Relaxed structures: Sc3Rh2Ag

In Sc3Rh2Ag, every Sc atom was replaced by Ti or Y. Each began in the structure of Sc3Rh2Ag, and the atoms and the lattice relaxed within its symmetry.

Sc3Rh2Ag (P4/mmm), relaxed in rev-vdW-DF2 (VASP):
{"group": "P4/mmm", "cell": {"a": 3.186, "c": 10.393}, "sites": [["Ag", "1d", 0.5, 0.5, 0.5], ["Rh", "2h", 0.5, 0.5, 0.1596], ["Sc", "1a", 0, 0, 0], ["Sc", "2g", 0, 0, 0.3126]]}

Sc3Rh2Ag (P4/mmm), relaxed in r2SCAN+rVV10 (VASP):
{"group": "P4/mmm", "cell": {"a": 3.19, "c": 10.384}, "sites": [["Ag", "1d", 0.5, 0.5, 0.5], ["Rh", "2h", 0.5, 0.5, 0.1597], ["Sc", "1a", 0, 0, 0], ["Sc", "2g", 0, 0, 0.3134]]}

Ti3Rh2Ag (P4/mmm), spin-polarized, relaxed in PBEsol (our DFT code):
{"group": "P4/mmm", "cell": {"a": 2.906, "c": 10.782}, "sites": [["Ag", "1d", 0.5, 0.5, 0.5], ["Rh", "2h", 0.5, 0.5, 0.1523], ["Ti", "1a", 0, 0, 0], ["Ti", "2g", 0, 0, 0.3128]]}

Ti3Rh2Ag (P4/mmm), spin-polarized, relaxed in rev-vdW-DF2 (VASP):
{"group": "P4/mmm", "cell": {"a": 2.931, "c": 10.804}, "sites": [["Ag", "1d", 0.5, 0.5, 0.5], ["Rh", "2h", 0.5, 0.5, 0.1517], ["Ti", "1a", 0, 0, 0], ["Ti", "2g", 0, 0, 0.3127]]}

Ti3Rh2Ag (P4/mmm), spin-polarized, relaxed in TM (VASP) (doubtful):
{"group": "P4/mmm", "cell": {"a": 2.947, "c": 10.676}, "sites": [["Ag", "1d", 0.5, 0.5, 0.5], ["Rh", "2h", 0.5, 0.5, 0.151], ["Ti", "1a", 0, 0, 0], ["Ti", "2g", 0, 0, 0.3141]]}

Ti3Rh2Ag (P4/mmm), spin-polarized, relaxed in r2SCAN+rVV10 (VASP):
{"group": "P4/mmm", "cell": {"a": 2.952, "c": 10.703}, "sites": [["Ag", "1d", 0.5, 0.5, 0.5], ["Rh", "2h", 0.5, 0.5, 0.1486], ["Ti", "1a", 0, 0, 0], ["Ti", "2g", 0, 0, 0.3134]]}

Y3Rh2Ag (P4/mmm), relaxed in r2SCAN (our DFT code):
{"group": "P4/mmm", "cell": {"a": 3.417, "c": 10.925}, "sites": [["Ag", "1d", 0.5, 0.5, 0.5], ["Rh", "2h", 0.5, 0.5, 0.1609], ["Y", "1a", 0, 0, 0], ["Y", "2g", 0, 0, 0.3138]]}

Y3Rh2Ag (P4/mmm), relaxed in PBEsol (our DFT code):
{"group": "P4/mmm", "cell": {"a": 3.383, "c": 10.794}, "sites": [["Ag", "1d", 0.5, 0.5, 0.5], ["Rh", "2h", 0.5, 0.5, 0.161], ["Y", "1a", 0, 0, 0], ["Y", "2g", 0, 0, 0.3145]]}

Y3Rh2Ag (P4/mmm), relaxed in rev-vdW-DF2 (VASP):
{"group": "P4/mmm", "cell": {"a": 3.406, "c": 10.86}, "sites": [["Ag", "1d", 0.5, 0.5, 0.5], ["Rh", "2h", 0.5, 0.5, 0.1612], ["Y", "1a", 0, 0, 0], ["Y", "2g", 0, 0, 0.3144]]}

Y3Rh2Ag (P4/mmm), relaxed in r2SCAN+rVV10 (VASP):
{"group": "P4/mmm", "cell": {"a": 3.407, "c": 10.88}, "sites": [["Ag", "1d", 0.5, 0.5, 0.5], ["Rh", "2h", 0.5, 0.5, 0.161], ["Y", "1a", 0, 0, 0], ["Y", "2g", 0, 0, 0.3148]]}

Y3Rh2Ag (P4/mmm), held on the lattice of Sc3Rh2Ag, relaxed in r2SCAN (our DFT code):
{"group": "P4/mmm", "cell": {"a": 3.193, "c": 10.417}, "sites": [["Ag", "1d", 0.5, 0.5, 0.5], ["Rh", "2h", 0.5, 0.5, 0.1618], ["Y", "1a", 0, 0, 0], ["Y", "2g", 0, 0, 0.3191]]}

Y3Rh2Ag (P4/mmm), held on the lattice of Sc3Rh2Ag, relaxed in PBEsol (our DFT code):
{"group": "P4/mmm", "cell": {"a": 3.166, "c": 10.332}, "sites": [["Ag", "1d", 0.5, 0.5, 0.5], ["Rh", "2h", 0.5, 0.5, 0.1619], ["Y", "1a", 0, 0, 0], ["Y", "2g", 0, 0, 0.3194]]}

Y3Rh2Ag (P4/mmm), held on the lattice of Sc3Rh2Ag, relaxed in rev-vdW-DF2 (VASP):
{"group": "P4/mmm", "cell": {"a": 3.186, "c": 10.395}, "sites": [["Ag", "1d", 0.5, 0.5, 0.5], ["Rh", "2h", 0.5, 0.5, 0.1621], ["Y", "1a", 0, 0, 0], ["Y", "2g", 0, 0, 0.3194]]}

Y3Rh2Ag (P4/mmm), held on the lattice of Sc3Rh2Ag, relaxed in TM (VASP):
{"group": "P4/mmm", "cell": {"a": 3.19, "c": 10.371}, "sites": [["Ag", "1d", 0.5, 0.5, 0.5], ["Rh", "2h", 0.5, 0.5, 0.1617], ["Y", "1a", 0, 0, 0], ["Y", "2g", 0, 0, 0.3201]]}

Y3Rh2Ag (P4/mmm), held on the lattice of Sc3Rh2Ag, relaxed in r2SCAN+rVV10 (VASP):
{"group": "P4/mmm", "cell": {"a": 3.19, "c": 10.386}, "sites": [["Ag", "1d", 0.5, 0.5, 0.5], ["Rh", "2h", 0.5, 0.5, 0.1619], ["Y", "1a", 0, 0, 0], ["Y", "2g", 0, 0, 0.3198]]}
